Relaxed structures from a DFT study of Zn substituting for Si at the Σ11 (113)[1-10] symmetric tilt grain boundary in fluorite CoSi2

They can include metastable forms and reference structures, such as a clean host or a free molecule. Learned potentials proposed many of the starting structures, and made any amorphous part.

A periodic cell (Co60Si119Zn), relaxed in r2SCAN with the first 26 atoms held:
180
Lattice="9.3966 6.233 0 -5.638 6.233 0 0 0 24.167" pbc="T T T"
Si -1.751 3.025 0.036
Si 1.753 2.995 0.038
Si 3.632 9.229 0.038
Si 0.128 9.258 0.036
Si -3.774 4.719 1.103
Si 3.744 4.719 1.103
Si 0.012 4.784 1.135
Si 1.891 11.017 1.135
Si -1.89 6.442 1.382
Si 5.627 6.442 1.382
Si 0.009 0.153 1.489
Si 1.889 6.386 1.489
Si 1.903 6.186 22.574
Si 3.783 12.419 22.574
Si -1.891 6.326 22.694
Si 5.626 6.326 22.694
Co -0.003 2.228 22.853
Co 1.876 8.461 22.853
Si -3.765 4.527 23.04
Si 3.752 4.527 23.04
Si -0.001 4.692 23.037
Si 1.878 10.925 23.037
Co -3.831 6.83 24.094
Co 3.687 6.83 24.094
Co 0.06 6.886 24.142
Co 7.578 6.886 24.142
Co -1.873 4.11 2.032
Co 5.644 4.109 2.031
Co 1.869 4.045 2.053
Co 3.75 10.279 2.054
Si 1.881 1.766 2.288
Si -0.001 8.032 2.284
Si 3.762 8 2.288
Si 7.516 8.033 2.287
Si -0.013 3.492 3.29
Si 3.767 3.489 3.27
Si 1.868 9.724 3.286
Si 5.648 9.725 3.278
Co -0.003 1.215 3.482
Co -1.876 7.443 3.451
Co 1.876 7.448 3.481
Co 5.642 7.445 3.452
Si 1.873 5.194 4.044
Si 3.761 11.428 4.046
Si -1.879 5.2 4.055
Si 5.639 5.202 4.052
Si -3.753 6.883 4.724
Si -0.006 6.891 4.739
Si 3.765 6.882 4.724
Si 7.51 6.894 4.748
Co 3.752 4.63 5.239
Co -3.757 4.633 5.254
Co -0.003 4.638 5.261
Co 1.883 10.87 5.251
Si -1.875 8.557 5.545
Si -0.005 2.332 5.553
Si 1.875 8.564 5.551
Si 5.641 8.556 5.553
Si -1.882 4.07 6.446
Si 1.88 4.061 6.43
Si 5.633 4.05 6.414
Si 3.758 10.296 6.432
Co 1.878 1.753 6.726
Co 3.754 7.983 6.725
Co 0 7.989 6.756
Co 7.517 8.005 6.763
Si 3.746 5.735 7.243
Si 7.525 5.745 7.247
Si -3.768 5.742 7.252
Si 0.013 5.74 7.253
Si 0.001 1.201 7.949
Si -1.884 7.439 7.951
Si 1.883 7.426 7.952
Si 5.631 7.428 7.976
Co 5.633 5.148 8.415
Co -1.874 5.211 8.501
Co 1.875 5.177 8.511
Co 3.755 11.424 8.511
Si -1.884 2.915 8.738
Si 1.886 2.862 8.679
Si -0.003 9.123 8.736
Si 3.758 9.105 8.672
Si -3.678 4.641 9.7
Si -0.08 4.623 9.688
Si 3.851 4.613 9.707
Si 1.789 10.869 9.689
Co 0.017 2.33 9.996
Co -1.904 8.516 10.016
Co 1.917 8.566 9.999
Co 5.616 8.622 9.981
Si -0.041 0.06 10.507
Si 1.861 6.289 10.502
Si -1.866 6.163 10.615
Zn 5.659 6.103 10.68
Co 1.868 4.003 10.758
Co 3.762 10.255 10.765
Si 3.797 7.763 10.926
Si 7.488 7.932 10.938
Si 1.872 1.556 10.951
Si 0.013 7.952 10.956
Co 0.058 5.643 12.017
Si 0.1 3.248 12.118
Si 3.616 3.224 12.122
Co -3.816 5.605 12.067
Co 3.592 5.574 12.14
Co 7.692 5.616 12.123
Si 2.04 9.473 12.128
Si 5.51 9.453 12.113
Si 1.866 1.476 13.219
Si 3.742 7.695 13.212
Si 0.014 7.769 13.188
Si 7.536 7.752 13.185
Si 5.649 6.018 13.435
Si -1.872 6.043 13.47
Si 1.847 6.108 13.605
Si 3.774 12.34 13.613
Co 0.011 2.213 14.146
Co -1.887 8.372 14.12
Co 5.631 8.37 14.111
Co 1.887 8.437 14.15
Si -3.756 4.445 14.37
Si -0.006 4.488 14.373
Si 3.748 4.457 14.374
Si 1.887 10.725 14.371
Si -1.892 2.755 15.357
Si 1.894 2.762 15.381
Si -0.013 8.997 15.359
Si 3.773 8.988 15.374
Co -1.886 5.039 15.541
Co 5.631 5.042 15.536
Co 1.872 5.035 15.589
Co 3.775 11.264 15.591
Si 0.001 1.056 16.135
Si -1.882 7.283 16.141
Si 1.882 7.29 16.139
Si 5.636 7.283 16.135
Si -3.746 5.588 16.841
Si -0.013 5.603 16.816
Si 3.765 5.586 16.83
Si 7.512 5.598 16.804
Co 1.882 1.61 17.349
Co -0.002 7.856 17.338
Co 7.515 7.85 17.337
Co 3.762 7.841 17.35
Si -1.885 3.923 17.634
Si 1.882 3.916 17.649
Si 5.632 3.93 17.632
Si 3.766 10.145 17.648
Si -0.001 2.19 18.517
Si -1.877 8.418 18.529
Si 1.88 8.424 18.517
Si 5.642 8.416 18.529
Co -0.004 4.5 18.815
Co 1.879 10.733 18.811
Co -3.754 4.48 18.858
Co 3.76 4.482 18.854
Si -3.766 6.738 19.34
Si 0.007 6.745 19.332
Si 3.751 6.738 19.341
Si 7.525 6.743 19.332
Si -1.873 5.053 20.045
Si 1.874 5.054 20.038
Si 5.645 5.053 20.04
Si 3.754 11.286 20.037
Co -0.001 1.069 20.593
Co -1.877 7.291 20.592
Co 1.879 7.303 20.593
Co 5.641 7.289 20.592
Si 3.765 3.348 20.827
Si -0.008 3.385 20.762
Si 1.872 9.619 20.76
Si 5.645 9.578 20.829
Si 1.951 1.624 21.766
Si -0.079 7.879 21.784
Si 3.831 7.856 21.767
Si 7.438 7.878 21.785
Co 1.85 3.908 22.081
Co -1.854 3.959 22.099
Co 5.663 3.96 22.096
Co 3.729 10.142 22.082

A periodic cell (Co60Si119Zn), relaxed in r2SCAN with the first 26 atoms held:
180
Lattice="9.3966 6.233 0 -5.638 6.233 0 0 0 24.167" pbc="T T T"
Si -1.751 3.025 0.036
Si 1.753 2.995 0.038
Si 3.632 9.229 0.038
Si 0.128 9.258 0.036
Si -3.774 4.719 1.103
Si 3.744 4.719 1.103
Si 0.012 4.784 1.135
Si 1.891 11.017 1.135
Si -1.89 6.442 1.382
Si 5.627 6.442 1.382
Si 0.009 0.153 1.489
Si 1.889 6.386 1.489
Si 1.903 6.186 22.574
Si 3.783 12.419 22.574
Si -1.891 6.326 22.694
Si 5.626 6.326 22.694
Co -0.003 2.228 22.853
Co 1.876 8.461 22.853
Si -3.765 4.527 23.04
Si 3.752 4.527 23.04
Si -0.001 4.692 23.037
Si 1.878 10.925 23.037
Co -3.831 6.83 24.094
Co 3.687 6.83 24.094
Co 0.06 6.886 24.142
Co 7.578 6.886 24.142
Co -1.873 4.11 2.03
Co 5.644 4.11 2.031
Co 1.869 4.045 2.054
Co 3.749 10.279 2.055
Si 1.881 1.766 2.285
Si -0.002 8.034 2.284
Si 3.763 8 2.286
Si 7.518 8.033 2.284
Si -0.013 3.492 3.289
Si 3.768 3.491 3.274
Si 1.867 9.729 3.291
Si 5.648 9.725 3.275
Co -1.877 7.443 3.447
Co 5.645 7.444 3.448
Co -0.002 1.215 3.481
Co 1.877 7.45 3.478
Si 1.879 5.195 4.045
Si 3.757 11.427 4.049
Si -1.877 5.202 4.053
Si 5.642 5.202 4.053
Si -3.753 6.882 4.72
Si -0.007 6.893 4.736
Si 3.766 6.88 4.713
Si 7.512 6.896 4.745
Co 3.761 4.632 5.248
Co -3.756 4.633 5.251
Co -0.001 4.639 5.259
Co 1.877 10.876 5.264
Si -1.877 8.558 5.538
Si 1.875 8.566 5.548
Si 5.647 8.558 5.539
Si -0.005 2.331 5.552
Si -1.88 4.07 6.441
Si 1.881 4.056 6.425
Si 5.636 4.067 6.444
Si 3.759 10.293 6.427
Co 1.881 1.748 6.721
Co -0.008 7.997 6.747
Co 3.766 7.976 6.709
Co 7.514 8.004 6.762
Si -3.768 5.74 7.247
Si 3.757 5.735 7.246
Si 0.01 5.742 7.252
Si 7.521 5.744 7.263
Si 0.001 1.199 7.949
Si 1.884 7.413 7.914
Si -1.883 7.433 7.953
Si 5.633 7.431 7.957
Co -1.879 5.199 8.505
Co 1.888 5.167 8.502
Co 5.639 5.196 8.513
Co 3.755 11.422 8.5
Si -1.884 2.905 8.736
Si 1.894 2.857 8.672
Si -0.012 9.135 8.728
Si 3.772 9.099 8.656
Si -3.678 4.612 9.688
Si -0.068 4.633 9.679
Si 3.847 4.602 9.709
Si 1.798 10.843 9.736
Co 1.905 8.53 9.89
Co 0.033 2.352 9.985
Co -1.903 8.519 10.017
Co 5.61 8.537 10.002
Si -0.032 0.07 10.491
Si 1.87 6.294 10.487
Si -1.866 6.16 10.612
Si 5.633 6.192 10.605
Co 3.797 10.247 10.725
Co 1.885 4.016 10.764
Si 1.875 1.559 10.95
Si 0.026 7.934 10.936
Si 7.521 7.979 10.946
Si 3.73 7.839 10.961
Co 0.071 5.648 12.006
Co 7.581 5.794 11.971
Si 3.636 3.232 12.115
Si 0.103 3.25 12.116
Co -3.807 5.605 12.057
Co 3.69 5.614 12.06
Zn 1.824 9.514 12.136
Si 5.544 9.469 12.114
Si 1.862 1.469 13.218
Si 3.723 7.722 13.238
Si 0.043 7.761 13.195
Si 7.527 7.796 13.191
Si -1.864 6.047 13.459
Si 5.647 6.062 13.467
Si 1.87 6.086 13.576
Si 3.73 12.328 13.552
Co 0.011 2.211 14.145
Co -1.882 8.376 14.103
Co 5.626 8.393 14.122
Co 1.878 8.347 14.267
Si -3.763 4.467 14.36
Si 0 4.489 14.368
Si 3.764 4.457 14.36
Si 1.874 10.666 14.366
Si 1.897 2.747 15.377
Si -1.89 2.761 15.364
Si -0.028 8.989 15.378
Si 3.77 8.989 15.393
Co -1.884 5.044 15.53
Co 5.63 5.043 15.537
Co 1.886 5.016 15.576
Co 3.755 11.271 15.559
Si -0.001 1.055 16.131
Si -1.881 7.285 16.136
Si 5.635 7.286 16.138
Si 1.88 7.255 16.201
Si -3.756 5.585 16.824
Si -0.009 5.593 16.81
Si 3.769 5.582 16.836
Si 7.508 5.599 16.799
Co 1.881 1.605 17.347
Co 7.517 7.852 17.337
Co -0.013 7.845 17.357
Co 3.768 7.837 17.369
Si -1.885 3.928 17.631
Si 1.884 3.91 17.647
Si 5.629 3.924 17.637
Si 3.765 10.152 17.639
Si 0 2.187 18.516
Si -1.885 8.415 18.535
Si 1.877 8.424 18.526
Si 5.646 8.417 18.534
Co -3.756 4.483 18.849
Co -0.003 4.497 18.813
Co 1.879 10.736 18.807
Co 3.759 4.481 18.857
Si -3.767 6.737 19.34
Si 0.004 6.739 19.345
Si 7.525 6.744 19.333
Si 3.753 6.735 19.352
Si -1.874 5.052 20.042
Si 1.872 5.052 20.04
Si 5.646 5.053 20.041
Si 3.754 11.286 20.035
Co 0 1.068 20.593
Co -1.88 7.289 20.596
Co 1.877 7.302 20.596
Co 5.643 7.29 20.596
Si 3.764 3.346 20.829
Si -0.007 3.385 20.761
Si 1.872 9.621 20.76
Si 5.644 9.581 20.826
Si 1.95 1.623 21.768
Si -0.081 7.879 21.787
Si 3.831 7.857 21.768
Si 7.439 7.878 21.786
Co 1.849 3.907 22.083
Co -1.854 3.96 22.097
Co 5.663 3.96 22.096
Co 3.729 10.142 22.08

A periodic cell (Co60Si119Zn), relaxed in r2SCAN with the first 26 atoms held:
180
Lattice="9.3966 6.233 0 -5.638 6.233 0 0 0 24.167" pbc="T T T"
Si -1.751 3.025 0.036
Si 1.753 2.995 0.038
Si 3.632 9.229 0.038
Si 0.128 9.258 0.036
Si -3.774 4.719 1.103
Si 3.744 4.719 1.103
Si 0.012 4.784 1.135
Si 1.891 11.017 1.135
Si -1.89 6.442 1.382
Si 5.627 6.442 1.382
Si 0.009 0.153 1.489
Si 1.889 6.386 1.489
Si 1.903 6.186 22.574
Si 3.783 12.419 22.574
Si -1.891 6.326 22.694
Si 5.626 6.326 22.694
Co -0.003 2.228 22.853
Co 1.876 8.461 22.853
Si -3.765 4.527 23.04
Si 3.752 4.527 23.04
Si -0.001 4.692 23.037
Si 1.878 10.925 23.037
Co -3.831 6.83 24.094
Co 3.687 6.83 24.094
Co 0.06 6.886 24.142
Co 7.578 6.886 24.142
Co -1.873 4.109 2.03
Co 5.645 4.111 2.033
Co 1.87 4.046 2.054
Co 3.749 10.279 2.054
Si 1.881 1.767 2.286
Si -0.001 8.034 2.285
Si 3.763 8 2.286
Si 7.515 8.033 2.283
Si -0.013 3.493 3.288
Si 3.769 3.494 3.275
Si 1.868 9.728 3.291
Si 5.648 9.724 3.274
Co -1.876 7.445 3.447
Co -0.006 1.216 3.478
Co 1.879 7.449 3.477
Co 5.643 7.444 3.451
Si 1.879 5.195 4.047
Si 3.755 11.428 4.046
Si -1.879 5.202 4.051
Si 5.64 5.202 4.056
Si -3.755 6.881 4.713
Si -0.004 6.894 4.734
Si 3.765 6.884 4.721
Si 7.511 6.895 4.744
Co -3.76 4.632 5.248
Co -0.003 4.64 5.257
Co 3.76 4.636 5.252
Co 1.878 10.875 5.264
Si -0.01 2.333 5.547
Si -1.874 8.56 5.538
Si 1.88 8.567 5.546
Si 5.645 8.558 5.545
Si -1.884 4.063 6.435
Si 1.879 4.061 6.427
Si 5.635 4.068 6.444
Si 3.759 10.296 6.431
Co 1.872 1.747 6.708
Co 0.007 8 6.743
Co 3.76 7.986 6.722
Co 7.516 7.998 6.764
Si -3.768 5.738 7.245
Si 0.013 5.745 7.246
Si 3.75 5.74 7.254
Si 7.523 5.744 7.26
Si -1.883 7.417 7.908
Si 1.883 7.434 7.95
Si 0.006 1.196 7.95
Si 5.629 7.432 7.956
Co -1.879 5.187 8.491
Co 1.88 5.189 8.502
Co 5.627 5.197 8.51
Co 3.76 11.416 8.515
Si -1.882 2.901 8.737
Si 1.881 2.861 8.662
Si -0.004 9.134 8.726
Si 3.763 9.098 8.671
Si -3.676 4.611 9.696
Si -0.076 4.623 9.674
Si 3.842 4.571 9.739
Si 1.8 10.872 9.69
Co -1.899 8.468 9.907
Co 0.026 2.334 9.995
Co 5.619 8.539 10.002
Co 1.902 8.586 9.99
Si -0.004 0.072 10.501
Si 1.864 6.302 10.496
Si -1.871 6.157 10.599
Si 5.644 6.175 10.606
Co 1.847 4.015 10.726
Co 3.758 10.25 10.765
Si 3.759 7.819 10.934
Si -0.009 7.933 10.936
Si 1.913 1.595 10.959
Si 7.522 7.954 10.954
Co -3.824 5.598 12.043
Co 0.071 5.645 12.004
Co 3.688 5.739 12.019
Co 7.59 5.659 12.011
Zn 3.811 3.243 12.134
Si 0.119 3.254 12.118
Si 1.994 9.494 12.117
Si 5.518 9.46 12.115
Si 1.891 1.472 13.232
Si -0.005 7.748 13.196
Si 3.744 7.736 13.222
Si 7.529 7.766 13.188
Si -1.865 6.016 13.43
Si 5.632 6.054 13.47
Si 1.883 6.098 13.556
Si 3.755 12.342 13.565
Co 0.01 2.206 14.138
Co 5.635 8.391 14.12
Co 1.88 8.451 14.134
Co -1.876 8.254 14.24
Si 3.756 4.383 14.364
Si -3.759 4.463 14.363
Si 0.001 4.486 14.36
Si 1.869 10.731 14.362
Si 1.892 2.747 15.387
Si -1.885 2.763 15.361
Si -0.001 8.981 15.379
Si 3.766 8.992 15.377
Co -1.882 5.046 15.531
Co 5.628 5.037 15.536
Co 1.888 5.032 15.555
Co 3.758 11.272 15.561
Si 0.002 1.059 16.134
Si 1.881 7.289 16.126
Si 5.634 7.281 16.132
Si -1.879 7.264 16.226
Si -3.759 5.584 16.832
Si 0.007 5.593 16.808
Si 3.764 5.586 16.823
Si 7.508 5.602 16.805
Co 3.761 7.843 17.344
Co 7.513 7.855 17.334
Co 1.871 1.607 17.371
Co 0.012 7.843 17.363
Si -1.886 3.928 17.633
Si 1.882 3.918 17.639
Si 5.635 3.923 17.634
Si 3.763 10.153 17.638
Si -0.01 2.191 18.523
Si -1.875 8.419 18.542
Si 1.889 8.423 18.523
Si 5.639 8.415 18.527
Co -0.001 4.5 18.812
Co 3.76 4.484 18.849
Co 1.88 10.734 18.809
Co -3.759 4.481 18.852
Si 0.011 6.74 19.348
Si 3.752 6.739 19.337
Si 7.523 6.743 19.331
Si -3.77 6.735 19.353
Si -1.874 5.052 20.043
Si 1.876 5.053 20.036
Si 5.645 5.053 20.038
Si 3.752 11.286 20.038
Co -0.005 1.069 20.596
Co -1.877 7.29 20.597
Co 1.883 7.302 20.597
Co 5.641 7.289 20.591
Si 3.765 3.349 20.827
Si -0.009 3.387 20.762
Si 1.873 9.62 20.76
Si 5.643 9.58 20.826
Si 1.95 1.624 21.769
Si -0.079 7.879 21.786
Si 3.833 7.857 21.768
Si 7.436 7.878 21.786
Co 1.85 3.909 22.081
Co -1.855 3.958 22.098
Co 5.663 3.961 22.095
Co 3.729 10.141 22.082

A periodic cell (Co60Si119Zn), relaxed in r2SCAN with the first 26 atoms held:
180
Lattice="9.3966 6.233 0 -5.638 6.233 0 0 0 24.167" pbc="T T T"
Si -1.751 3.025 0.036
Si 1.753 2.995 0.038
Si 3.632 9.229 0.038
Si 0.128 9.258 0.036
Si -3.774 4.719 1.103
Si 3.744 4.719 1.103
Si 0.012 4.784 1.135
Si 1.891 11.017 1.135
Si -1.89 6.442 1.382
Si 5.627 6.442 1.382
Si 0.009 0.153 1.489
Si 1.889 6.386 1.489
Si 1.903 6.186 22.574
Si 3.783 12.419 22.574
Si -1.891 6.326 22.694
Si 5.626 6.326 22.694
Co -0.003 2.228 22.853
Co 1.876 8.461 22.853
Si -3.765 4.527 23.04
Si 3.752 4.527 23.04
Si -0.001 4.692 23.037
Si 1.878 10.925 23.037
Co -3.831 6.83 24.094
Co 3.687 6.83 24.094
Co 0.06 6.886 24.142
Co 7.578 6.886 24.142
Co -1.873 4.109 2.03
Co 5.645 4.11 2.032
Co 1.87 4.046 2.054
Co 3.75 10.278 2.052
Si 1.884 1.768 2.286
Si 0 8.033 2.285
Si 3.763 8 2.289
Si 7.516 8.032 2.285
Si -0.013 3.493 3.287
Si 3.768 3.495 3.276
Si 1.87 9.721 3.284
Si 5.649 9.724 3.275
Co -0.001 1.218 3.479
Co -1.875 7.447 3.45
Co 1.879 7.446 3.481
Co 5.643 7.443 3.453
Si -1.879 5.204 4.048
Si 1.879 5.193 4.05
Si 3.766 11.43 4.041
Si 5.644 5.2 4.056
Si -3.752 6.885 4.723
Si -0.005 6.895 4.74
Si 3.766 6.881 4.728
Si 7.516 6.895 4.745
Co -3.755 4.634 5.249
Co 1.894 10.871 5.247
Co -0.007 4.641 5.252
Co 3.76 4.634 5.253
Si 0.003 2.337 5.55
Si -1.875 8.561 5.543
Si 5.646 8.558 5.547
Si 1.878 8.566 5.552
Si -1.882 4.07 6.439
Si 1.876 4.06 6.427
Si 5.647 4.065 6.427
Si 3.766 10.29 6.431
Co 1.883 1.753 6.725
Co 3.759 7.982 6.726
Co -0.003 8.002 6.752
Co 7.528 8.011 6.759
Si -3.761 5.74 7.246
Si -0.009 5.749 7.241
Si 7.559 5.753 7.231
Si 3.754 5.727 7.273
Si -1.884 7.426 7.941
Si 1.875 7.427 7.949
Si 5.642 7.44 7.95
Si 0.013 1.201 7.955
Co 5.724 5.213 8.438
Co -1.886 5.187 8.504
Co 1.803 5.18 8.48
Co 3.776 11.409 8.51
Si -1.888 2.898 8.742
Si 1.898 2.868 8.694
Si -0.007 9.143 8.742
Si 3.768 9.09 8.678
Si -3.676 4.602 9.712
Si -0.096 4.613 9.703
Si 1.818 10.834 9.678
Zn 3.882 4.638 9.761
Co 0.004 2.321 10.004
Co -1.905 8.417 10.011
Co 5.611 8.533 10.018
Co 1.926 8.552 10.002
Si -0.03 0.051 10.5
Si 1.852 6.26 10.493
Si -1.874 6.141 10.63
Si 5.684 6.164 10.575
Co 1.828 3.986 10.783
Co 3.763 10.243 10.773
Si 0.014 7.93 10.946
Si 1.867 1.547 10.952
Si 3.768 7.751 10.953
Si 7.51 7.94 10.965
Co 0.058 5.64 12.044
Co 7.586 5.641 12.029
Si 0.111 3.246 12.131
Si 3.617 3.211 12.103
Co -3.833 5.594 12.076
Si 1.996 9.475 12.121
Si 5.503 9.452 12.128
Co 3.682 5.608 12.179
Si 1.86 1.468 13.224
Si 3.742 7.712 13.231
Si 0.006 7.771 13.184
Si 7.525 7.757 13.198
Si -1.874 6.041 13.473
Si 5.642 6.042 13.484
Si 1.855 6.1 13.595
Si 3.742 12.327 13.582
Co 0.002 2.197 14.149
Co -1.893 8.371 14.119
Co 1.88 8.439 14.147
Co 5.63 8.38 14.128
Si -3.762 4.454 14.374
Si -0.009 4.481 14.377
Si 3.751 4.451 14.371
Si 1.869 10.719 14.374
Si -1.892 2.76 15.366
Si 1.887 2.757 15.379
Si -0.019 8.991 15.362
Si 3.764 8.988 15.383
Co -1.89 5.039 15.544
Co 1.872 5.031 15.584
Co 5.631 5.036 15.552
Co 3.757 11.264 15.575
Si -0.002 1.052 16.14
Si -1.885 7.282 16.141
Si 1.877 7.287 16.136
Si 5.631 7.279 16.143
Si -3.757 5.586 16.834
Si -0.014 5.6 16.813
Si 3.759 5.585 16.831
Si 7.508 5.599 16.814
Co 7.513 7.85 17.34
Co -0.005 7.85 17.34
Co 1.878 1.608 17.351
Co 3.757 7.841 17.352
Si -1.889 3.924 17.636
Si 1.881 3.914 17.647
Si 5.629 3.923 17.638
Si 3.761 10.148 17.645
Si -0.004 2.19 18.518
Si -1.88 8.417 18.529
Si 1.876 8.422 18.518
Si 5.638 8.416 18.53
Co -0.005 4.5 18.814
Co 1.877 10.732 18.815
Co -3.76 4.481 18.855
Co 3.758 4.482 18.855
Si -3.768 6.737 19.342
Si 0.005 6.743 19.335
Si 3.749 6.737 19.342
Si 7.523 6.742 19.335
Si -1.875 5.053 20.043
Si 1.872 5.053 20.038
Si 5.643 5.053 20.042
Si 3.752 11.286 20.039
Co -0.002 1.069 20.593
Co -1.878 7.29 20.592
Co 1.877 7.302 20.593
Co 5.64 7.29 20.593
Si 3.764 3.347 20.828
Si -0.009 3.386 20.762
Si 1.871 9.618 20.762
Si 5.643 9.58 20.828
Si 1.95 1.624 21.767
Si -0.08 7.879 21.784
Si 3.83 7.857 21.766
Si 7.437 7.878 21.785
Co 1.85 3.909 22.082
Co -1.855 3.959 22.097
Co 5.662 3.96 22.097
Co 3.729 10.141 22.082
